Relaxed structures: I4/mmm TiGa3(101) on Imm2 Cu2SnTe3(121)

3 cells of TiGa3(101) on 1 of Cu2SnTe3(121), with [13-1] along [10-1]; the film is strained by +1.9% and +0.7% in the plane and −0.5% along its normal. The learned potential PET-MAD placed the film on the substrate, for up to three pairs of terminations. DFT then relaxed up to 6 Å on each side of the interface, with the rest of the substrate held and the rest of the film rigid, and the same atoms of each slab alone.

The interface (8 Cu, 36 Ga, 4 Sn, 12 Te and 12 Ti atoms), relaxed in r2SCAN+rVV10:
72
Lattice="7.4419 0 0 1.179 7.3609 0 0 0 38.4" pbc="T T F"
Te 1.252 3.484 6.679
Te 4.723 5.602 7.726
Cu 3.362 3.556 8.148
Cu 1.919 1.595 8.21
Sn 7.313 5.026 8.511
Te 7.372 0.136 8.832
Cu 3.55 6.914 9.637
Te 3.842 1.755 9.931
Cu 6.296 1.415 10.719
Te 7.188 3.768 11.091
Sn 2.49 3.436 11.708
Te 3.724 5.897 12.027
Cu 6.079 5.315 12.829
Te 6.263 0.073 12.877
Cu 2.366 7.225 13.733
Te 2.34 2.127 14.152
Te 6.231 3.864 14.986
Sn 5.008 1.273 15.143
Cu 1.259 3.99 15.609
Te 2.029 6.356 16.171
Cu 5.222 3.131 17.352
Te 2.586 2.95 17.74
Te 5.447 5.756 17.844
Sn 6.82 0.94 17.87
Ga 2.395 6.297 19.005
Ga 4.149 1.29 19.194
Ga 6.882 3.732 19.172
Ti 4.112 4.187 19.847
Ti 1.295 1.759 19.931
Ti 6.942 6.595 19.971
Ga 1.361 4.566 20.713
Ga 4.16 6.977 20.808
Ga 5.94 2.035 20.898
Ga 3.16 2.438 21.649
Ga 1.448 7.302 21.648
Ga 5.992 4.822 21.655
Ga 4.929 0.234 22.522
Ga 7.875 2.755 22.504
Ga 3.262 5.164 22.511
Ti 2.2 0.608 23.365
Ti 5.068 3.039 23.388
Ti 7.942 5.486 23.358
Ga 6.892 0.908 24.22
Ga 2.317 3.372 24.245
Ga 5.18 5.818 24.246
Ga 4.146 1.219 25.087
Ga 7.019 3.673 25.087
Ga 2.451 6.127 25.087
Ga 1.385 1.543 25.94
Ga 4.259 3.997 25.94
Ga 7.132 6.45 25.94
Ti 6.071 1.869 26.802
Ti 1.503 4.323 26.802
Ti 4.377 6.776 26.802
Ga 3.311 2.196 27.655
Ga 6.185 4.65 27.655
Ga 1.617 7.104 27.655
Ga 5.147 0.04 28.512
Ga 0.579 2.494 28.512
Ga 3.453 4.947 28.512
Ga 2.392 0.36 29.273
Ga 5.266 2.814 29.273
Ga 8.139 5.267 29.273
Ti 7.067 0.699 30.253
Ti 2.499 3.153 30.253
Ti 5.373 5.606 30.253
Ga 4.433 0.875 31.15
Ga 7.307 3.329 31.15
Ga 2.738 5.783 31.15
Ga 1.943 0.893 31.764
Ga 4.816 3.347 31.764
Ga 7.69 5.8 31.764

The slab of Imm2 Cu2SnTe3(121) alone (8 Cu, 4 Sn and 12 Te atoms), relaxed in r2SCAN+rVV10:
24
Lattice="7.4419 0 0 1.179 7.3609 0 0 0 25.6" pbc="T T F"
Te 1.252 3.484 7.038
Te 4.723 5.602 8.085
Cu 3.362 3.556 8.507
Cu 1.919 1.595 8.569
Sn 7.313 5.026 8.869
Te 7.372 0.136 9.191
Cu 3.55 6.914 9.995
Te 3.842 1.755 10.289
Cu 6.296 1.415 11.078
Te 7.188 3.768 11.449
Sn 2.49 3.436 12.066
Te 3.724 5.897 12.385
Cu 6.079 5.315 13.188
Te 6.258 0.113 13.281
Cu 2.359 7.101 14.175
Te 2.246 2.042 14.542
Sn 5.019 1.726 15.19
Te 6.305 4.181 15.458
Cu 1.165 3.55 16.325
Te 2.497 5.753 16.355
Cu 4.971 5.904 16.679
Te 4.837 0.559 17.725
Sn 0.2 0.031 18.365
Te 1.657 2.338 18.466

The strained slab of I4/mmm TiGa3(101) alone (36 Ga and 12 Ti atoms), relaxed in r2SCAN+rVV10:
48
Lattice="7.4419 0 0 1.179 7.3609 0 0 0 25.6" pbc="T T F"
Ga 3.698 1.554 6.464
Ga 6.57 4.008 6.463
Ga 2.002 6.463 6.463
Ti 1.154 1.628 7.315
Ti 4.027 4.081 7.315
Ti 6.901 6.535 7.314
Ga 5.885 1.9 7.785
Ga 1.316 4.354 7.783
Ga 4.189 6.806 7.784
Ga 3.1 2.256 8.994
Ga 5.974 4.71 8.993
Ga 1.406 7.164 8.993
Ga 4.87 0.176 9.773
Ga 7.743 2.63 9.773
Ga 3.175 5.083 9.773
Ti 2.127 0.486 10.678
Ti 5 2.939 10.678
Ti 7.874 5.393 10.678
Ga 6.783 0.845 11.513
Ga 2.214 3.298 11.514
Ga 5.088 5.752 11.513
Ga 4.04 1.155 12.393
Ga 6.913 3.608 12.393
Ga 2.345 6.062 12.393
Ga 1.279 1.479 13.246
Ga 4.153 3.932 13.246
Ga 7.027 6.386 13.246
Ti 5.965 1.805 14.108
Ti 1.397 4.258 14.108
Ti 4.271 6.712 14.108
Ga 3.205 2.132 14.961
Ga 6.079 4.586 14.961
Ga 1.511 7.039 14.961
Ga 0.473 2.429 15.818
Ga 3.347 4.883 15.818
Ga 6.221 7.336 15.818
Ga 2.286 0.296 16.578
Ga 5.16 2.749 16.578
Ga 8.034 5.203 16.578
Ti 6.961 0.635 17.559
Ti 2.393 3.088 17.559
Ti 5.267 5.542 17.559
Ga 4.327 0.811 18.456
Ga 7.201 3.264 18.456
Ga 2.633 5.718 18.456
Ga 1.837 0.829 19.07
Ga 4.711 3.282 19.07
Ga 7.584 5.736 19.07

The interface (8 Cu, 36 Ga, 4 Sn, 12 Te and 12 Ti atoms), relaxed in r2SCAN+rVV10:
72
Lattice="7.4419 0 0 1.179 7.3609 0 0 0 38.4" pbc="T T F"
Te 1.252 3.484 6.725
Te 4.723 5.602 7.772
Cu 3.362 3.556 8.194
Cu 1.919 1.595 8.256
Sn 7.313 5.026 8.556
Te 7.372 0.136 8.878
Cu 3.55 6.914 9.682
Te 3.842 1.755 9.976
Cu 6.296 1.415 10.765
Te 7.188 3.768 11.136
Sn 2.49 3.436 11.753
Te 3.724 5.897 12.072
Te 6.345 0.075 12.928
Cu 6.079 5.315 12.875
Cu 2.414 7.066 13.908
Te 2.212 2.068 14.179
Sn 5.068 1.936 14.549
Te 6.115 4.354 15.421
Cu 1.116 3.729 15.814
Te 2.628 5.734 16.114
Te 4.543 0.359 16.79
Te 1.399 2.139 17.932
Sn 8.191 6.871 17.906
Cu 4.731 4.545 18.002
Ga 4.368 2.067 18.834
Ga 7.166 4.231 18.876
Ga 3.216 6.233 19.156
Ga 5.539 6.512 19.936
Ga 7.022 1.593 20.014
Ga 2.485 3.957 19.951
Ti 2.396 1.227 20.632
Ti 5.236 3.725 20.621
Ti 8.209 6.147 20.591
Ga 5.086 0.941 21.626
Ga 0.589 3.393 21.602
Ga 3.525 5.826 21.736
Ga 0.533 0.558 22.409
Ga 3.379 3.001 22.427
Ga 6.295 5.443 22.426
Ga 3.229 0.285 23.331
Ga 6.112 2.736 23.283
Ga 1.539 5.178 23.289
Ti 1.415 2.405 24.126
Ti 4.306 4.849 24.142
Ti 7.176 7.322 24.111
Ga 4.165 2.102 25.02
Ga 7.039 4.556 25.02
Ga 2.471 7.009 25.02
Ga 6.922 1.773 25.87
Ga 2.354 4.227 25.87
Ga 5.227 6.68 25.87
Ga 2.24 1.449 26.723
Ga 5.114 3.903 26.723
Ga 7.988 6.356 26.723
Ti 5.003 1.114 27.56
Ti 7.877 3.567 27.56
Ti 3.309 6.021 27.56
Ga 0.309 0.803 28.467
Ga 3.182 3.256 28.467
Ga 6.056 5.71 28.467
Ga 3.078 0.464 29.237
Ga 5.952 2.918 29.237
Ga 1.383 5.371 29.237
Ga 5.894 0.068 30.279
Ga 1.326 2.521 30.279
Ga 4.199 4.975 30.279
Ti 4.033 2.253 30.932
Ti 6.907 4.707 30.932
Ti 2.339 7.161 30.932
Ga 6.674 2.066 31.737
Ga 2.106 4.52 31.737
Ga 4.979 6.973 31.737

The strained slab of I4/mmm TiGa3(101) alone (36 Ga and 12 Ti atoms), relaxed in r2SCAN+rVV10:
48
Lattice="7.4419 0 0 1.179 7.3609 0 0 0 25.6" pbc="T T F"
Ga 4.81 1.37 6.476
Ga 7.685 3.823 6.476
Ga 3.118 6.275 6.477
Ga 7.274 1.391 7.102
Ga 2.707 3.844 7.101
Ga 5.581 6.299 7.101
Ti 2.445 1.234 8.007
Ti 5.32 3.689 8.007
Ti 8.194 6.142 8.007
Ga 5.192 0.922 8.995
Ga 0.624 3.376 8.995
Ga 3.498 5.829 8.995
Ga 0.518 0.584 9.749
Ga 3.392 3.038 9.749
Ga 6.265 5.492 9.749
Ga 3.249 0.291 10.613
Ga 6.123 2.745 10.612
Ga 1.554 5.198 10.613
Ti 1.44 2.415 11.482
Ti 4.313 4.869 11.483
Ti 7.187 7.322 11.482
Ga 4.187 2.104 12.353
Ga 7.061 4.557 12.353
Ga 2.493 7.011 12.353
Ga 6.944 1.775 13.203
Ga 2.375 4.228 13.203
Ga 5.249 6.682 13.203
Ga 2.262 1.451 14.056
Ga 5.136 3.904 14.056
Ga 8.009 6.358 14.056
Ti 5.025 1.115 14.894
Ti 7.899 3.569 14.894
Ti 3.33 6.022 14.894
Ga 0.331 0.804 15.8
Ga 3.204 3.258 15.8
Ga 6.078 5.712 15.8
Ga 3.1 0.466 16.57
Ga 5.973 2.919 16.57
Ga 1.405 5.373 16.57
Ga 5.916 0.069 17.613
Ga 1.347 2.523 17.613
Ga 4.221 4.977 17.613
Ti 4.055 2.255 18.265
Ti 6.929 4.709 18.265
Ti 2.361 7.162 18.265
Ga 6.696 2.068 19.07
Ga 2.127 4.521 19.07
Ga 5.001 6.975 19.07
